Relaxed surfaces of Mg3CuGa3 (C2/m)

Miller indices refer to the conventional cell with roughly a = 9.8 Å, b = 4.1 Å, c = 13.8 Å, beta = 107.8°. A slab's termination, or an adsorbate's site, needn't be the most stable one. Unless it was free, the lattice is the bulk crystal's, which may come from another functional.

A (113) slab (8 Cu, 24 Ga and 24 Mg atoms), relaxed in r2SCAN:
56
Lattice="5.2678 0 0 1.0321 18.2357 0 0 0 23.7345" pbc="T T F"
Ga 1.416 3.466 7.148
Ga 2.945 8.795 7.374
Mg 2.736 6.039 7.542
Ga 4.607 14.35 7.5
Cu 5.203 1.695 7.745
Mg 4.322 11.479 7.772
Mg 5.921 16.98 7.84
Mg 5.504 8.131 8.032
Cu 5.369 5.261 8.177
Ga 1.619 10.718 8.169
Ga 3.231 16.229 8.232
Mg 2.448 0.891 8.315
Mg 1.868 13.689 8.258
Ga 3.713 3.513 8.454
Ga 5.03 0.762 9.916
Ga 1.334 6.351 9.951
Mg 1.097 3.458 10.146
Ga 2.909 11.777 10.183
Cu 4.439 17.201 10.174
Mg 2.646 8.922 10.302
Mg 4.237 14.422 10.459
Mg 3.875 5.544 10.622
Cu 3.668 2.67 10.811
Ga 5.168 8.185 10.93
Mg 5.456 11.089 10.874
Mg 1.775 16.422 10.864
Ga 1.521 13.633 11.145
Ga 2.091 0.848 11.237
Ga 4.383 16.521 12.497
Ga 4.953 3.736 12.59
Ga 1.306 9.184 12.804
Mg 4.699 0.947 12.87
Mg 1.018 6.28 12.861
Cu 2.806 14.699 12.924
Mg 2.599 11.825 13.112
Mg 2.237 2.946 13.275
Mg 3.828 8.447 13.433
Cu 2.035 0.167 13.561
Ga 3.565 5.592 13.552
Mg 5.377 13.911 13.589
Ga 5.14 11.018 13.784
Ga 1.444 16.607 13.819
Ga 2.761 13.856 15.28
Mg 4.026 16.477 15.42
Ga 3.243 1.14 15.502
Mg 4.606 3.679 15.477
Ga 4.855 6.651 15.565
Cu 1.105 12.108 15.557
Mg 0.97 9.238 15.702
Mg 0.553 0.389 15.895
Mg 2.152 5.89 15.963
Cu 1.271 15.674 15.989
Ga 1.867 3.019 16.235
Mg 3.737 11.33 16.193
Ga 3.529 8.573 16.361
Ga 5.058 13.902 16.587

A (001) slab (2 Cu, 6 Ga and 6 Mg atoms), relaxed in r2SCAN:
14
Lattice="4.141 0 0 2.0705 4.8438 0 0 0 25.0665" pbc="T T F"
Ga 2.071 0.93 7.136
Mg 2.071 3.616 7.325
Ga 4.141 4.178 9.085
Mg 4.141 1.411 9.179
Mg 2.071 3.505 11.002
Cu 2.071 0.715 11.064
Ga 4.141 1.539 12.025
Ga 4.141 3.961 13.042
Cu 2.071 4.785 14.002
Mg 2.071 1.995 14.065
Mg 4.141 4.088 15.887
Ga 4.141 1.322 15.982
Mg 2.071 1.884 17.742
Ga 2.071 4.57 17.93

A (010) slab (12 Cu, 36 Ga and 36 Mg atoms), relaxed in r2SCAN:
84
Lattice="9.6876 0 0 -4.1879 12.7175 0 0 0 24.6726" pbc="T T F"
Ga 1.522 6.06 6.881
Ga 3.978 6.657 6.881
Ga 5.548 1.019 7.096
Ga 4.195 3.128 7.1
Ga 1.304 9.59 7.1
Ga -0.049 11.699 7.096
Mg -1.247 5.096 7.216
Mg 6.747 7.621 7.216
Cu 5.663 5.014 7.258
Cu -0.163 7.703 7.258
Mg 8.164 1.046 7.619
Mg 1.528 3.098 7.576
Mg 3.971 9.62 7.576
Mg -2.664 11.671 7.619
Cu 0.725 5.12 9.133
Cu 4.774 7.597 9.133
Mg 3.539 1.002 9.234
Ga -0.735 3.135 9.213
Mg 3.54 4.942 9.227
Mg 1.96 7.776 9.227
Ga 6.235 9.582 9.213
Mg 1.96 11.716 9.234
Ga 0.781 1.016 9.26
Mg 6.187 2.939 9.259
Mg -0.688 9.779 9.259
Ga 4.719 11.701 9.26
Ga 6.456 5.745 9.36
Ga -0.956 6.972 9.36
Mg 8.336 1.055 11.257
Mg 1.335 2.973 11.272
Ga 4.079 2.997 11.274
Ga 1.579 5.809 11.262
Ga 3.92 6.909 11.262
Ga 1.421 9.721 11.274
Mg 4.165 9.745 11.272
Mg -2.836 11.663 11.257
Ga 5.624 0.981 11.37
Mg -1.345 4.85 11.352
Cu 5.521 4.93 11.386
Cu -0.021 7.787 11.386
Mg 6.845 7.867 11.352
Ga -0.124 11.737 11.37
Ga 0.78 0.981 13.303
Cu 0.677 4.93 13.287
Mg 3.498 4.85 13.321
Cu 4.823 7.787 13.287
Mg 2.001 7.867 13.321
Ga 4.72 11.737 13.303
Mg 3.492 1.055 13.416
Ga -0.765 2.997 13.398
Mg 6.179 2.973 13.4
Ga 6.423 5.809 13.41
Ga -0.923 6.909 13.41
Mg -0.679 9.745 13.4
Ga 6.264 9.721 13.398
Mg 2.008 11.663 13.416
Ga 1.612 5.745 15.313
Ga 3.888 6.972 15.313
Ga 5.624 1.016 15.413
Mg 8.383 1.002 15.439
Mg 1.344 2.939 15.413
Mg -1.304 4.942 15.446
Mg 6.803 7.776 15.446
Mg 4.156 9.779 15.413
Mg -2.884 11.716 15.439
Ga -0.125 11.701 15.413
Ga 4.109 3.135 15.46
Cu 5.569 5.12 15.539
Cu -0.069 7.597 15.539
Ga 1.391 9.582 15.46
Mg 3.32 1.046 17.054
Mg 6.372 3.098 17.097
Mg -0.872 9.62 17.097
Mg 2.179 11.671 17.054
Cu 0.819 5.014 17.415
Cu 4.68 7.703 17.415
Mg 3.596 5.096 17.457
Mg 1.903 7.621 17.457
Ga 0.705 1.019 17.576
Ga -0.649 3.128 17.573
Ga 6.148 9.59 17.573
Ga 4.795 11.699 17.576
Ga 6.366 6.06 17.791
Ga -0.866 6.657 17.791
